Relaxed surfaces of Y6CN2 (C2/m)

Miller indices refer to the conventional cell with roughly a = 6.2 Å, b = 10.7 Å, c = 6.3 Å, beta = 109.1°. A slab's termination, or an adsorbate's site, needn't be the most stable one. Unless it was free, the lattice is the bulk crystal's, which may come from another functional.

A (001) slab (3 C, 6 N and 18 Y atoms), relaxed in r2SCAN:
27
Lattice="6.1331 0 0 3.0666 5.3139 0 0 0 29.9231" pbc="T T F"
Y 3.107 0 7.63
Y 6.143 1.788 7.629
Y 3.076 3.526 7.629
C 1.041 0 9.002
N 4.111 1.769 9.023
N 7.177 3.545 9.023
Y 5.107 0 10.326
Y 2.078 1.794 10.32
Y 5.145 3.52 10.32
Y 1.071 0 13.604
Y 4.099 1.792 13.616
Y 7.166 3.522 13.616
C 5.135 0 14.962
N 2.069 1.768 14.962
N 5.135 3.546 14.962
Y 3.067 0 16.319
Y 6.171 1.792 16.307
Y 3.105 3.522 16.307
Y 5.164 0 19.597
Y 2.06 1.794 19.603
Y 5.126 3.52 19.603
C 3.097 0 20.921
N 6.16 1.769 20.9
N 3.094 3.545 20.9
Y 1.03 0 22.293
Y 4.128 1.788 22.294
Y 7.194 3.526 22.294

A (131) slab (5 C, 10 N and 30 Y atoms), relaxed in r2SCAN:
45
Lattice="8.0521 0 0 -3.3633 9.5335 0 0 0 25.611" pbc="T T F"
Y 1.231 0.364 7.683
Y 2.801 3.574 7.695
Y 4.374 6.73 7.779
C 3.433 1.274 7.896
Y 5.756 2.13 7.915
N 4.979 4.475 7.901
Y -0.763 5.297 7.893
N -1.521 7.627 7.902
Y 0.817 8.442 7.916
Y 3.533 1.225 10.271
N 5.833 2.072 10.258
Y 0.084 2.885 10.328
Y 5.077 4.396 10.264
C -0.656 5.244 10.272
Y 1.658 6.106 10.337
Y -1.407 7.603 10.268
N 0.9 8.425 10.259
Y 3.196 9.275 10.317
Y 5.913 2.06 12.714
Y 0.963 8.364 12.713
N 0.13 2.887 12.802
Y -0.565 5.202 12.751
N 1.695 6.065 12.809
C 3.256 9.242 12.806
Y 0.861 0.588 12.898
Y 2.389 3.75 12.86
Y 3.963 6.891 12.897
Y 3.231 1.349 15.343
Y 0.166 2.845 15.274
C 2.48 3.707 15.339
Y 4.8 4.556 15.347
Y 1.741 6.066 15.283
Y -1.709 7.727 15.34
Y 3.317 9.21 15.294
N 0.924 0.526 15.352
N 4.044 6.879 15.353
Y 1.007 0.51 17.695
N 3.345 1.325 17.709
Y 2.587 3.655 17.718
N 4.897 4.476 17.71
Y 4.12 6.822 17.696
C -1.609 7.677 17.715
Y 5.502 2.222 17.832
Y -0.977 5.378 17.916
Y 0.593 8.588 17.928

A (10-1) slab (5 C, 10 N and 30 Y atoms), relaxed in r2SCAN:
45
Lattice="7.2351 0 0 0 10.6279 0 0 0 25.5884" pbc="T T F"
Y 5.574 3.524 7.683
Y 5.574 7.104 7.683
Y 5.592 0 7.78
Y 1.614 0 7.884
N 7.131 1.754 7.893
Y 1.627 3.525 7.909
C 7.15 5.314 7.892
Y 1.627 7.103 7.909
N 7.131 8.874 7.893
N 1.72 3.544 10.249
N 1.72 7.084 10.249
C 1.732 0 10.263
Y 0.021 1.786 10.256
Y 3.426 1.798 10.329
Y 0.024 5.314 10.269
Y 3.409 5.314 10.299
Y 0.021 8.842 10.256
Y 3.426 8.83 10.329
Y 1.826 0 12.743
Y 1.806 3.517 12.703
Y 1.806 7.111 12.703
Y 5.127 0 12.845
N 3.476 1.767 12.794
C 3.476 5.314 12.794
N 3.476 8.861 12.794
Y 5.146 3.517 12.885
Y 5.146 7.111 12.885
C 5.221 0 15.326
Y 3.527 1.798 15.259
Y 6.932 1.786 15.333
N 5.233 3.544 15.339
Y 3.544 5.314 15.289
Y 6.929 5.314 15.319
N 5.233 7.084 15.339
Y 3.527 8.83 15.259
Y 6.932 8.842 15.333
Y 5.339 0 17.705
N 7.056 1.754 17.696
Y 5.326 3.525 17.68
C 7.038 5.314 17.696
Y 5.326 7.103 17.68
N 7.056 8.874 17.696
Y 1.36 0 17.808
Y 1.379 3.524 17.906
Y 1.379 7.104 17.906

A (010) slab (3 C, 6 N and 18 Y atoms), relaxed in r2SCAN:
27
Lattice="6.1331 0 0 2.0321 5.9606 0 0 0 29.5143" pbc="T T F"
Y 4.881 1.17 7.608
Y 3.284 4.791 7.608
N 3.067 0 8.029
C 0 0 9.298
Y 2.052 1.389 9.496
Y 6.113 4.572 9.496
N 3.067 0 11.238
Y 5.111 1.333 11.233
Y 3.054 4.628 11.233
N 0 0 12.983
Y 2.039 1.346 12.968
Y 6.126 4.615 12.968
C 3.067 0 14.757
Y 5.133 1.343 14.757
Y 3.033 4.618 14.757
N 0 0 16.531
Y 2.039 1.346 16.546
Y 6.126 4.615 16.546
N 3.067 0 18.276
Y 5.111 1.333 18.281
Y 3.054 4.628 18.281
Y 2.052 1.389 20.018
Y 6.113 4.572 20.018
C 0 0 20.216
N 3.067 0 21.485
Y 4.881 1.17 21.906
Y 3.284 4.791 21.906
